Relaxed structures from a DFT study of Co at the coincidence interface of Rh(111) with β-Si3N4(0001)

They can include metastable forms and reference structures, such as a clean host or a free molecule. Learned potentials proposed many of the starting structures, and made any amorphous part.

A slab (CoN96Rh125Si72, net moment 1 μB), relaxed in r2SCAN with the first 67 atoms held:
294
Lattice="13.4368 0 0 -6.7184 11.6366 0 0 0 34" pbc="T T F"
N 11.208 1.063 15.329
N 2.041 1.396 15.323
N 6.912 1.42 15.329
N 4.489 4.951 15.323
N 0.187 5.293 15.323
N 8.804 5.268 15.328
N -2.246 8.872 15.328
N 6.876 9.137 15.328
N 2.033 9.157 15.329
Si 5.164 1.599 15.392
Si -1.199 2.487 15.392
Si 9.484 3.669 15.429
Si -1.53 5.523 15.445
Si 5.546 6.323 15.445
Si 2.751 7.554 15.392
Si 5.152 9.348 15.429
Si -1.201 10.26 15.429
Si -4.018 11.432 15.445
N -2.229 3.907 15.501
N 4.496 7.736 15.501
N -2.269 11.634 15.501
N 2.239 3.88 16.629
N 8.957 0.001 16.717
Si 1.521 2.249 16.732
N -0.155 2.424 16.71
N 4.697 2.535 16.71
Si 4.01 4.074 16.732
Si 1.185 5.317 16.732
N 2.175 6.682 16.71
N -4.48 7.759 16.713
Si 10.708 0.245 16.761
Si 7.87 1.396 16.761
N 9.006 2.753 16.848
Si 8.342 6.039 16.802
N 6.59 6.101 16.846
N -1.86 6.539 16.846
Si -2.683 8.087 16.802
Si 7.775 9.151 16.802
Si 1.574 9.999 16.761
N 4.597 10.22 16.848
N -0.169 10.304 16.848
N -4.733 10.638 16.846
Rh 6.217 4.757 18.527
Rh -0.51 6.887 18.527
Rh -5.709 11.633 18.527
Rh 10.272 2.327 18.563
Rh 8.904 4.658 18.646
Rh -1.767 9.263 18.646
Rh 3.595 9.336 18.563
Rh 6.298 9.356 18.646
Rh -0.433 11.614 18.563
Rh -0.466 2.344 18.696
Rh 4.921 2.306 18.696
Rh 2.261 6.99 18.696
Rh 3.647 0.03 18.823
Rh 8.957 0.001 18.842
Rh 11.728 0.05 18.779
Rh 7.529 2.376 18.779
Rh -1.799 4.586 18.823
Rh -3.114 6.835 18.813
Rh 4.869 7.025 18.823
Rh 7.474 7.038 18.813
Rh 0.896 9.214 18.779
Rh -4.362 9.404 18.813
Rh 2.267 2.317 18.878
Rh 0.871 4.637 18.878
Rh 3.578 4.686 18.878
Co 0.027 8.253 6.289
N -2.224 3.877 6.507
N 4.428 7.784 6.513
N -2.214 11.579 6.505
N 11.19 1.026 6.692
N 2.043 1.394 6.711
N 6.936 1.406 6.693
N 4.474 4.937 6.698
N 8.764 5.307 6.693
N 0.19 5.527 6.718
Si 2.621 7.587 6.705
N 6.921 9.184 6.719
N -1.899 8.622 6.763
N 1.729 9.02 6.776
Si -1.195 10.143 6.823
Si 5.352 1.416 6.942
Si 12.005 2.377 6.943
Si 9.508 3.914 6.948
Si 5.256 6.314 6.947
Si 2.827 0.019 6.965
Si -1.387 5.33 6.989
Si 5.335 9.178 6.966
Si 3.971 4.072 8.045
Si 8.249 6.165 8.049
Si 10.701 0.174 8.062
Si 7.921 1.408 8.056
Si 1.534 2.271 8.055
N 4.656 2.416 8.144
N -0.238 2.523 8.146
N 2.215 3.882 8.058
Si 1.209 5.325 8.081
N -4.449 7.771 8.052
Si -2.702 7.918 8.104
Si 7.926 9.174 8.064
Si 1.499 10.048 8.128
N 2.244 11.627 8.069
N 9.009 2.825 8.159
N -2.103 6.256 8.219
N 6.483 6.397 8.15
N 2.303 6.687 8.181
N 4.631 10.163 8.168
N -0.229 10.361 8.249
N -4.391 10.559 8.169
N 4.463 0.021 9.594
N 11.231 0.987 9.576
N 1.953 1.413 9.578
N 6.962 1.482 9.578
Si 5.209 1.625 9.623
Si -1.211 2.431 9.627
Si 9.423 3.708 9.633
N 11.189 3.864 9.583
N 4.51 4.867 9.573
N 0.229 5.336 9.591
N 8.679 5.299 9.577
Si 5.516 6.31 9.628
Si 2.731 7.579 9.598
N 4.494 7.751 9.577
N -2.205 8.762 9.594
N 1.986 9.175 9.594
N 6.965 9.23 9.584
Si 5.209 9.362 9.636
Si -4.005 11.466 9.642
Si -1.518 5.471 9.671
Si -1.221 10.227 9.65
N 8.955 0.002 11.026
Si 10.702 0.181 11.022
Si 7.921 1.422 11.022
Si 1.526 2.275 11.022
N -0.228 2.451 11.048
N 2.238 3.88 11.027
Si 3.986 4.07 11.02
Si 1.208 5.305 11.025
Si 8.245 6.152 11.026
N 2.239 6.732 11.043
N -4.48 7.759 11.03
Si -2.735 7.949 11.037
Si 7.921 9.178 11.03
Si 1.524 10.031 11.033
N 4.708 2.464 11.05
N 8.952 2.851 11.062
N -2.017 6.338 11.082
N 6.495 6.325 11.062
N -0.23 10.215 11.079
N 4.709 10.213 11.062
N -4.486 10.605 11.069
N 4.474 0 12.524
N 11.212 1.023 12.469
N 1.995 1.409 12.47
N 6.942 1.445 12.471
Si 5.187 1.609 12.494
Si -1.205 2.46 12.494
Si 9.451 3.694 12.512
N -2.239 3.884 12.519
N 4.5 4.906 12.469
N 0.222 5.328 12.474
N 8.721 5.292 12.476
Si -1.528 5.494 12.531
Si 5.521 6.337 12.516
Si 2.732 7.569 12.489
N 4.482 7.757 12.518
N -2.227 8.789 12.483
N 1.998 9.172 12.476
N 6.939 9.196 12.478
Si 5.189 9.362 12.512
Si -1.206 10.221 12.521
Si -3.993 11.446 12.521
N 8.957 0.002 13.938
Si 10.705 0.185 13.91
Si 7.923 1.424 13.91
Si 1.524 2.27 13.907
N -0.227 2.452 13.923
N 4.708 2.459 13.924
N 2.239 3.88 13.925
Si 3.993 4.067 13.906
Si 1.204 5.307 13.909
Si 8.257 6.145 13.922
N 2.237 6.729 13.923
N 8.956 7.758 13.945
Si -2.736 7.96 13.926
Si 7.909 9.171 13.923
Si 1.524 10.031 13.913
N 8.962 2.844 13.955
N 6.508 6.318 13.962
N -2.009 6.359 13.969
N -0.224 10.221 13.962
N 4.699 10.213 13.956
N -4.504 10.6 13.964
Rh 11.618 1.544 20.849
Rh 2.249 8.556 20.85
Rh 0.89 1.524 20.922
Rh 6.286 1.527 20.851
Rh 4.947 3.885 20.922
Rh 0.877 6.217 20.921
Rh 8.921 6.185 20.914
Rh -3.104 8.508 20.913
Rh 4.916 8.554 20.949
Rh 7.617 8.569 20.913
Rh 3.631 1.54 20.979
Rh 8.952 1.556 20.958
Rh -0.479 3.837 20.979
Rh 2.238 3.872 21.032
Rh 7.598 3.891 20.963
Rh 10.287 3.852 20.952
Rh -1.786 6.184 20.962
Rh 3.564 6.249 20.979
Rh 6.25 6.205 20.964
Rh -0.454 8.508 20.964
Rh 0.889 10.849 20.957
Rh -4.467 10.873 20.963
Rh -1.767 10.855 20.953
Rh 3.593 10.857 20.961
Rh 6.292 10.863 20.966
Rh -0.441 0.771 23.133
Rh 2.244 0.773 23.149
Rh 4.942 0.772 23.14
Rh 7.616 0.775 23.129
Rh 10.303 0.767 23.128
Rh 6.266 3.104 23.134
Rh 8.947 3.104 23.144
Rh 11.637 3.083 23.143
Rh -0.449 5.42 23.149
Rh 4.921 5.428 23.148
Rh 10.289 5.416 23.131
Rh 0.89 7.746 23.134
Rh 3.574 7.767 23.14
Rh 6.268 7.768 23.129
Rh 8.957 7.752 23.093
Rh -3.122 10.074 23.131
Rh -0.45 10.068 23.144
Rh 2.234 10.079 23.129
Rh 4.938 10.086 23.145
Rh 0.886 3.099 23.166
Rh 3.585 3.09 23.167
Rh 2.244 5.433 23.165
Rh 7.595 5.434 23.152
Rh -1.791 7.733 23.152
Rh -5.806 10.091 23.155
Rh -0.458 2.318 25.312
Rh 2.241 2.321 25.338
Rh 4.934 2.316 25.312
Rh 7.611 2.316 25.324
Rh 10.294 2.318 25.304
Rh -1.798 4.644 25.324
Rh 0.894 4.646 25.338
Rh 3.58 4.65 25.337
Rh 6.268 4.643 25.323
Rh 8.953 4.648 25.319
Rh -3.144 6.972 25.298
Rh -0.443 6.977 25.323
Rh 2.241 6.987 25.311
Rh 4.925 6.983 25.323
Rh 7.614 6.986 25.297
Rh -4.472 9.298 25.3
Rh -1.789 9.3 25.32
Rh 0.9 9.304 25.324
Rh 3.584 9.31 25.304
Rh 6.272 9.305 25.32
Rh -5.828 11.635 25.324
Rh -3.129 11.627 25.324
Rh -0.444 11.628 25.304
Rh 2.239 11.63 25.312
Rh 4.924 11.635 25.324
Rh 0.895 1.548 27.476
Rh 3.587 1.544 27.479
Rh 6.271 1.544 27.472
Rh 8.954 1.545 27.47
Rh 11.64 1.551 27.471
Rh -0.455 3.874 27.481
Rh 2.239 3.876 27.492
Rh 4.926 3.875 27.475
Rh 7.612 3.878 27.477
Rh 10.298 3.877 27.475
Rh -1.791 6.205 27.46
Rh 0.896 6.205 27.474
Rh 3.584 6.209 27.479
Rh 6.272 6.202 27.46
Rh 8.956 6.206 27.46
Rh -3.139 8.528 27.462
Rh -0.449 8.528 27.479
Rh 2.243 8.533 27.471
Rh 4.927 8.532 27.475
Rh 7.617 8.529 27.463
Rh -4.483 10.858 27.462
Rh -1.791 10.856 27.476
Rh 0.899 10.858 27.471
Rh 3.581 10.862 27.472
Rh 6.271 10.859 27.478

A slab (CoN96Rh125Si72, net moment 1.2 μB), relaxed in r2SCAN with the first 67 atoms held:
294
Lattice="13.4368 0 0 -6.7184 11.6366 0 0 0 34" pbc="T T F"
N 11.208 1.063 15.329
N 2.041 1.396 15.323
N 6.912 1.42 15.329
N 4.489 4.951 15.323
N 0.187 5.293 15.323
N 8.804 5.268 15.328
N -2.246 8.872 15.328
N 6.876 9.137 15.328
N 2.033 9.157 15.329
Si 5.164 1.599 15.392
Si -1.199 2.487 15.392
Si 9.484 3.669 15.429
Si -1.53 5.523 15.445
Si 5.546 6.323 15.445
Si 2.751 7.554 15.392
Si 5.152 9.348 15.429
Si -1.201 10.26 15.429
Si -4.018 11.432 15.445
N -2.229 3.907 15.501
N 4.496 7.736 15.501
N -2.269 11.634 15.501
N 2.239 3.88 16.629
N 8.957 0.001 16.717
Si 1.521 2.249 16.732
N -0.155 2.424 16.71
N 4.697 2.535 16.71
Si 4.01 4.074 16.732
Si 1.185 5.317 16.732
N 2.175 6.682 16.71
N -4.48 7.759 16.713
Si 10.708 0.245 16.761
Si 7.87 1.396 16.761
N 9.006 2.753 16.848
Si 8.342 6.039 16.802
N 6.59 6.101 16.846
N -1.86 6.539 16.846
Si -2.683 8.087 16.802
Si 7.775 9.151 16.802
Si 1.574 9.999 16.761
N 4.597 10.22 16.848
N -0.169 10.304 16.848
N -4.733 10.638 16.846
Rh 6.217 4.757 18.527
Rh -0.51 6.887 18.527
Rh -5.709 11.633 18.527
Rh 10.272 2.327 18.563
Rh 8.904 4.658 18.646
Rh -1.767 9.263 18.646
Rh 3.595 9.336 18.563
Rh 6.298 9.356 18.646
Rh -0.433 11.614 18.563
Rh -0.466 2.344 18.696
Rh 4.921 2.306 18.696
Rh 2.261 6.99 18.696
Rh 3.647 0.03 18.823
Rh 8.957 0.001 18.842
Rh 11.728 0.05 18.779
Rh 7.529 2.376 18.779
Rh -1.799 4.586 18.823
Rh -3.114 6.835 18.813
Rh 4.869 7.025 18.823
Rh 7.474 7.038 18.813
Rh 0.896 9.214 18.779
Rh -4.362 9.404 18.813
Rh 2.267 2.317 18.878
Rh 0.871 4.637 18.878
Rh 3.578 4.686 18.878
Co 7.581 7.092 6.197
N 4.489 0.012 6.499
N 11.16 3.93 6.5
N 4.457 7.726 6.498
N 11.174 1.08 6.687
N 2.019 1.427 6.693
N 6.949 1.426 6.691
N 4.544 4.912 6.694
N 0.224 5.292 6.701
N 8.655 5.372 6.691
Si 5.525 6.218 6.672
N -2.246 8.81 6.71
N 6.952 8.972 6.704
N 2.024 9.171 6.715
Si 2.8 0.056 6.949
Si 5.366 1.475 6.938
Si 11.986 2.435 6.945
Si 9.458 3.971 6.917
Si 5.324 9.131 6.92
Si -1.352 5.344 6.955
Si 2.802 7.784 6.952
Si -1.421 10.167 6.954
Si 10.714 0.191 8.042
Si 4.002 4.103 8.034
N 8.971 0.011 8.084
Si 7.932 1.427 8.056
Si 1.535 2.295 8.052
N -0.239 2.523 8.144
N 8.986 2.888 8.149
N 2.249 3.886 8.079
Si 1.22 5.297 8.066
N -4.458 7.747 8.09
Si -2.703 7.95 8.082
Si 7.943 9.169 8.11
Si 1.538 10.04 8.063
N 4.744 10.198 8.124
N 4.663 2.426 8.158
Si 8.235 6.126 8.209
N -2.056 6.301 8.175
N 6.508 6.356 8.213
N 2.281 6.709 8.169
N -0.233 10.273 8.168
N -4.449 10.593 8.152
N 4.472 0.002 9.561
N 11.231 0.995 9.569
N 1.96 1.421 9.574
N 6.968 1.471 9.576
Si 5.213 1.623 9.619
Si -1.196 2.431 9.622
Si 9.462 3.689 9.649
N -2.225 3.874 9.568
N 4.499 4.886 9.579
N 0.246 5.345 9.583
N 8.731 5.281 9.644
Si -1.495 5.489 9.647
Si 5.498 6.322 9.612
Si 2.717 7.591 9.625
N 4.479 7.777 9.566
N -2.205 8.757 9.594
N 1.974 9.186 9.583
N 6.971 9.229 9.587
Si 5.216 9.375 9.624
Si -1.206 10.205 9.639
Si -4.01 11.475 9.638
N 8.961 0.002 11.027
Si 10.706 0.189 11.018
Si 7.925 1.415 11.024
Si 1.532 2.278 11.023
N -0.222 2.45 11.047
N 4.708 2.46 11.045
N 2.24 3.881 11.031
Si 3.988 4.073 11.016
Si 1.209 5.302 11.026
N 2.236 6.733 11.05
N -4.478 7.757 11.032
Si -2.729 7.943 11.038
Si 7.927 9.179 11.041
Si 1.531 10.036 11.026
N 4.717 10.222 11.05
N 8.967 2.838 11.065
Si 8.236 6.154 11.068
N -2.008 6.338 11.067
N 6.488 6.332 11.064
N -0.225 10.218 11.063
N -4.483 10.608 11.061
N 4.476 0 12.51
N 11.215 1.025 12.466
N 1.997 1.409 12.468
N 6.944 1.445 12.469
Si 5.189 1.611 12.492
Si -1.201 2.46 12.493
Si 9.455 3.689 12.518
N -2.238 3.884 12.512
N 4.5 4.905 12.469
N 0.223 5.327 12.471
N 8.719 5.287 12.493
Si -1.526 5.494 12.524
Si 5.519 6.336 12.517
Si 2.733 7.573 12.495
N 4.481 7.76 12.513
N -2.223 8.788 12.479
N 1.998 9.175 12.471
N 6.939 9.2 12.477
Si 5.187 9.365 12.507
Si -1.204 10.222 12.514
Si -3.991 11.448 12.521
N 8.958 0.002 13.935
Si 10.707 0.186 13.91
Si 7.923 1.422 13.912
Si 1.525 2.27 13.909
N -0.226 2.452 13.921
N 4.708 2.458 13.921
N 2.24 3.88 13.922
Si 3.992 4.067 13.908
Si 1.203 5.305 13.91
Si 8.254 6.147 13.934
N 2.236 6.73 13.922
N -4.481 7.759 13.94
Si -2.734 7.96 13.927
Si 7.909 9.172 13.927
Si 1.525 10.032 13.913
N 8.964 2.841 13.955
N 6.506 6.321 13.962
N -2.008 6.359 13.962
N -0.224 10.222 13.954
N 4.7 10.214 13.95
N -4.502 10.6 13.96
Rh 11.618 1.544 20.849
Rh 2.249 8.556 20.849
Rh 0.89 1.524 20.922
Rh 6.286 1.526 20.85
Rh 4.948 3.885 20.922
Rh 0.877 6.218 20.921
Rh 8.921 6.186 20.914
Rh -3.104 8.508 20.913
Rh 4.916 8.554 20.949
Rh 7.617 8.569 20.913
Rh 3.631 1.54 20.979
Rh 8.952 1.556 20.959
Rh -0.479 3.837 20.98
Rh 2.238 3.872 21.031
Rh 7.598 3.89 20.963
Rh 10.286 3.852 20.952
Rh -1.786 6.184 20.963
Rh 3.565 6.249 20.98
Rh 6.25 6.205 20.964
Rh -0.453 8.508 20.964
Rh 0.889 10.849 20.958
Rh -4.467 10.873 20.963
Rh -1.767 10.855 20.953
Rh 3.593 10.857 20.961
Rh 6.292 10.863 20.966
Rh -0.441 0.772 23.133
Rh 2.244 0.773 23.149
Rh 4.942 0.772 23.14
Rh 7.616 0.775 23.129
Rh 10.303 0.767 23.128
Rh 6.266 3.104 23.133
Rh 8.947 3.105 23.143
Rh 11.637 3.083 23.143
Rh -0.449 5.42 23.149
Rh 4.921 5.428 23.148
Rh 10.289 5.416 23.131
Rh 0.89 7.746 23.134
Rh 3.574 7.767 23.14
Rh 6.268 7.768 23.129
Rh 8.957 7.752 23.093
Rh -3.122 10.074 23.132
Rh -0.45 10.068 23.144
Rh 2.234 10.079 23.13
Rh 4.938 10.086 23.145
Rh 0.886 3.099 23.166
Rh 3.585 3.09 23.167
Rh 2.244 5.433 23.165
Rh 7.595 5.434 23.152
Rh -1.791 7.733 23.152
Rh -5.806 10.091 23.155
Rh -0.458 2.318 25.312
Rh 2.241 2.321 25.338
Rh 4.934 2.316 25.312
Rh 7.611 2.317 25.324
Rh 10.294 2.318 25.304
Rh -1.798 4.644 25.324
Rh 0.894 4.646 25.338
Rh 3.58 4.65 25.336
Rh 6.268 4.643 25.323
Rh 8.953 4.648 25.319
Rh -3.144 6.972 25.298
Rh -0.443 6.977 25.323
Rh 2.241 6.987 25.311
Rh 4.925 6.983 25.324
Rh 7.614 6.986 25.297
Rh -4.472 9.298 25.3
Rh -1.789 9.3 25.32
Rh 0.9 9.304 25.324
Rh 3.584 9.31 25.304
Rh 6.272 9.305 25.32
Rh -5.828 11.635 25.324
Rh -3.129 11.627 25.324
Rh -0.444 11.628 25.304
Rh 2.239 11.63 25.312
Rh 4.924 11.635 25.324
Rh 0.895 1.548 27.476
Rh 3.587 1.544 27.479
Rh 6.271 1.544 27.472
Rh 8.955 1.545 27.47
Rh 11.64 1.551 27.471
Rh -0.455 3.874 27.481
Rh 2.239 3.876 27.492
Rh 4.926 3.875 27.475
Rh 7.612 3.878 27.478
Rh 10.298 3.877 27.475
Rh -1.791 6.205 27.46
Rh 0.896 6.205 27.474
Rh 3.584 6.209 27.479
Rh 6.272 6.202 27.46
Rh 8.956 6.206 27.46
Rh -3.139 8.528 27.462
Rh -0.449 8.528 27.479
Rh 2.243 8.533 27.471
Rh 4.927 8.532 27.475
Rh 7.617 8.529 27.463
Rh -4.483 10.858 27.462
Rh -1.791 10.856 27.476
Rh 0.899 10.858 27.471
Rh 3.581 10.862 27.472
Rh 6.271 10.859 27.478
